Relaxed structures: F-43m AlAs(110) on R-3m B(11-20)

3 cells of AlAs(110) on 2 of B(11-20), with [1-1-2] along [2-201]; the film is strained by +4.0% and −0.2% in the plane and −1.2% along its normal. The learned potential PET-MAD placed the film on the substrate, for up to three pairs of terminations. DFT then relaxed up to 6 Å on each side of the interface, with the rest of the substrate held and the rest of the film rigid, and the same atoms of each slab alone.

The interface (27 Al, 27 As and 168 B atoms), relaxed in r2SCAN+rVV10:
222
Lattice="0.2787 7.0191 0 -10.0747 0 0 0 0 48" pbc="T T F"
B -9.24 3.04 6.777
B -4.202 3.04 6.777
B -5.589 3.967 6.77
B -0.551 3.967 6.77
B -5.591 2.414 7.296
B -0.554 2.414 7.296
B -9.243 4.593 7.299
B -4.206 4.593 7.299
B -9.158 1.841 8.126
B -4.12 1.841 8.126
B -8.22 3.441 8.091
B -3.183 3.441 8.091
B -6.607 3.571 8.089
B -1.57 3.571 8.089
B -5.671 5.17 8.123
B -0.634 5.17 8.123
B -8.306 0.564 8.968
B -3.269 0.564 8.968
B -5.717 2.305 8.97
B -0.68 2.305 8.97
B -9.111 4.705 8.974
B -4.074 4.705 8.974
B -6.525 6.45 8.971
B -1.488 6.45 8.971
B -9.2 2.989 9.52
B -4.162 2.989 9.52
B -5.628 4.022 9.514
B -0.591 4.022 9.514
B -6.717 1.127 9.585
B -1.68 1.127 9.585
B -8.111 5.889 9.583
B -3.073 5.889 9.583
B -9.234 0.085 10.471
B -4.197 0.085 10.471
B -8.213 1.534 10.471
B -3.176 1.534 10.471
B -6.617 5.478 10.473
B -1.58 5.478 10.473
B -5.596 6.931 10.475
B -0.558 6.931 10.475
B -6.703 1.17 11.343
B -1.665 1.17 11.343
B -8.13 5.848 11.34
B -3.092 5.848 11.34
B -9.216 2.991 11.468
B -4.178 2.991 11.468
B -5.617 4.028 11.468
B -0.58 4.028 11.468
B -8.275 0.519 11.906
B -3.238 0.519 11.906
B -6.558 6.5 11.906
B -1.52 6.5 11.906
B -5.74 2.331 12.04
B -0.703 2.331 12.04
B -9.093 4.688 12.04
B -4.056 4.688 12.04
B -9.252 1.96 12.911
B -4.215 1.96 12.911
B -8.246 3.439 12.911
B -3.209 3.439 12.911
B -6.587 3.58 12.911
B -1.55 3.58 12.911
B -5.581 5.06 12.911
B -0.544 5.06 12.911
B -5.74 2.331 13.782
B -0.703 2.331 13.782
B -9.093 4.688 13.782
B -4.056 4.688 13.782
B -8.275 0.519 13.916
B -3.238 0.519 13.916
B -6.558 6.5 13.916
B -1.52 6.5 13.916
B -9.216 2.991 14.354
B -4.178 2.991 14.354
B -5.617 4.028 14.354
B -0.58 4.028 14.354
B -6.713 1.179 14.488
B -1.676 1.179 14.488
B -8.12 5.84 14.488
B -3.082 5.84 14.488
B -9.245 0.07 15.359
B -4.208 0.07 15.359
B -8.239 1.55 15.359
B -3.202 1.55 15.359
B -6.594 5.469 15.359
B -1.557 5.469 15.359
B -5.588 6.949 15.359
B -0.551 6.949 15.359
B -6.713 1.179 16.23
B -1.676 1.179 16.23
B -8.12 5.84 16.23
B -3.082 5.84 16.23
B -9.216 2.991 16.364
B -4.178 2.991 16.364
B -5.617 4.028 16.364
B -0.58 4.028 16.364
B -8.275 0.519 16.802
B -3.238 0.519 16.802
B -6.558 6.5 16.802
B -1.52 6.5 16.802
B -5.74 2.331 16.936
B -0.703 2.331 16.936
B -9.093 4.688 16.936
B -4.056 4.688 16.936
B -9.252 1.96 17.807
B -4.215 1.96 17.807
B -8.246 3.439 17.807
B -3.209 3.439 17.807
B -6.587 3.58 17.807
B -1.55 3.58 17.807
B -5.581 5.06 17.807
B -0.544 5.06 17.807
B -5.74 2.331 18.678
B -0.703 2.331 18.678
B -9.093 4.688 18.678
B -4.056 4.688 18.678
B -8.275 0.519 18.812
B -3.238 0.519 18.812
B -6.558 6.5 18.812
B -1.52 6.5 18.812
B -0.582 4.024 19.247
B -9.218 2.994 19.253
B -4.175 2.998 19.256
B -5.619 4.032 19.25
B -6.708 1.172 19.371
B -1.672 1.176 19.383
B -8.128 5.846 19.381
B -3.09 5.842 19.413
B -9.238 0.076 20.246
B -8.22 1.528 20.23
B -3.192 1.562 20.248
B -6.608 5.492 20.243
B -5.595 6.948 20.246
B -4.209 0.089 20.26
B -1.571 5.477 20.291
B -0.553 6.956 20.265
B -6.714 1.153 21.121
B -1.688 1.187 21.138
B -8.121 5.876 21.14
B -9.254 3.006 21.191
B -5.6 4.052 21.197
B -3.095 5.899 21.187
B -4.177 3.038 21.266
B -0.608 4.017 21.274
B -8.296 0.558 21.714
B -6.541 6.471 21.741
B -1.524 6.509 21.73
B -3.302 0.615 21.761
B -5.736 2.326 21.777
B -9.099 4.71 21.819
B -0.7 2.317 21.858
B -4.073 4.745 21.9
B -9.169 1.813 22.534
B -6.582 3.597 22.539
B -4.201 1.915 22.634
B -8.211 3.414 22.554
B -5.694 5.197 22.618
B -0.546 4.993 22.698
B -3.234 3.485 22.78
B -1.552 3.505 22.828
B -5.732 2.408 23.485
B -9.132 4.491 23.53
B -0.554 2.116 23.636
B -4.195 4.776 23.664
Al -1.272 0.039 23.956
B -9.002 2.78 23.959
B -5.752 4.022 24.027
B -4.254 3.018 24.121
B -0.411 3.796 24.171
As -3.175 6.299 24.955
As -7.213 2.272 25.058
Al -3.356 1.785 25.443
Al -7.237 4.843 25.453
As -9.71 5.342 25.5
As -9.603 1.126 27.16
Al -3.531 5.516 27.209
As -6.035 5.855 27.299
Al -7.207 1.152 27.39
As -2.648 3.202 27.366
Al -0.199 3.435 27.357
Al -0.376 0.007 29.185
As -6.106 2.304 29.244
As -2.608 6.822 29.161
Al -3.62 2.15 29.31
Al -6.934 4.628 29.254
As -9.403 4.678 29.271
As -9.545 1.094 31.213
Al -7.047 1.097 31.214
As -2.735 3.434 31.213
Al -0.238 3.437 31.214
As -6.001 5.773 31.213
Al -3.503 5.777 31.214
As -6.14 2.264 33.194
Al -3.642 2.267 33.194
As -9.405 4.604 33.194
Al -6.908 4.607 33.194
As -2.596 6.943 33.194
Al -0.098 6.947 33.194
As -9.545 1.094 35.173
Al -7.047 1.097 35.174
As -2.735 3.434 35.173
Al -0.238 3.437 35.174
As -6.001 5.773 35.173
Al -3.503 5.777 35.174
Al -3.65 2.256 37.135
Al -6.915 4.596 37.135
Al -0.106 6.935 37.135
As -6.154 2.244 37.164
As -9.419 4.584 37.164
As -2.61 6.923 37.164
As -9.536 1.098 39.117
As -2.726 3.437 39.117
As -5.992 5.777 39.117
Al -7.035 1.101 39.211
Al -0.226 3.441 39.211
Al -3.491 5.78 39.211
Al -3.9 1.92 40.613
Al -7.165 4.26 40.613
Al -0.356 6.599 40.613
As -6.22 2.141 41.28
As -9.485 4.481 41.28
As -2.676 6.821 41.28

The strained slab of F-43m AlAs(110) alone (27 Al and 27 As atoms), relaxed in r2SCAN+rVV10:
54
Lattice="0.2787 7.0191 0 -10.0747 0 0 0 0 30.24" pbc="T T F"
As -6.686 2.034 7.032
As 0.123 4.373 7.035
As -3.144 6.712 7.032
Al -4.365 1.812 7.701
Al -7.632 4.152 7.701
Al -0.823 6.493 7.7
Al -7.503 0.994 9.102
Al -0.693 3.333 9.105
Al -3.958 5.674 9.104
As -10.002 0.99 9.196
As -3.194 3.331 9.196
As -6.458 5.671 9.196
As -6.622 2.136 11.15
Al -4.118 2.15 11.179
As -9.887 4.476 11.151
Al -7.382 4.489 11.179
As -3.077 6.816 11.151
Al -0.573 6.829 11.18
As -10.013 0.985 13.141
Al -7.516 0.989 13.142
As -3.204 3.325 13.141
Al -0.706 3.329 13.142
As -6.469 5.665 13.141
Al -3.971 5.668 13.142
As -6.608 2.155 15.121
Al -4.111 2.159 15.122
As -9.874 4.495 15.121
Al -7.376 4.498 15.122
As -3.064 6.835 15.121
Al -0.567 6.838 15.122
As -10.013 0.985 17.101
Al -7.516 0.989 17.102
As -3.204 3.325 17.101
Al -0.706 3.329 17.102
As -6.469 5.665 17.101
Al -3.971 5.668 17.102
As -6.622 2.135 19.092
Al -4.119 2.147 19.062
As -9.888 4.475 19.092
Al -7.384 4.487 19.062
As -3.078 6.815 19.092
Al -0.574 6.827 19.062
As -10.004 0.989 21.045
As -3.195 3.329 21.045
As -6.46 5.668 21.045
Al -7.504 0.992 21.138
Al -0.694 3.332 21.138
Al -3.959 5.672 21.138
Al -4.368 1.811 22.54
Al -7.634 4.151 22.54
Al -0.824 6.491 22.54
As -6.688 2.033 23.208
As 0.121 4.372 23.208
As -3.144 6.712 23.208
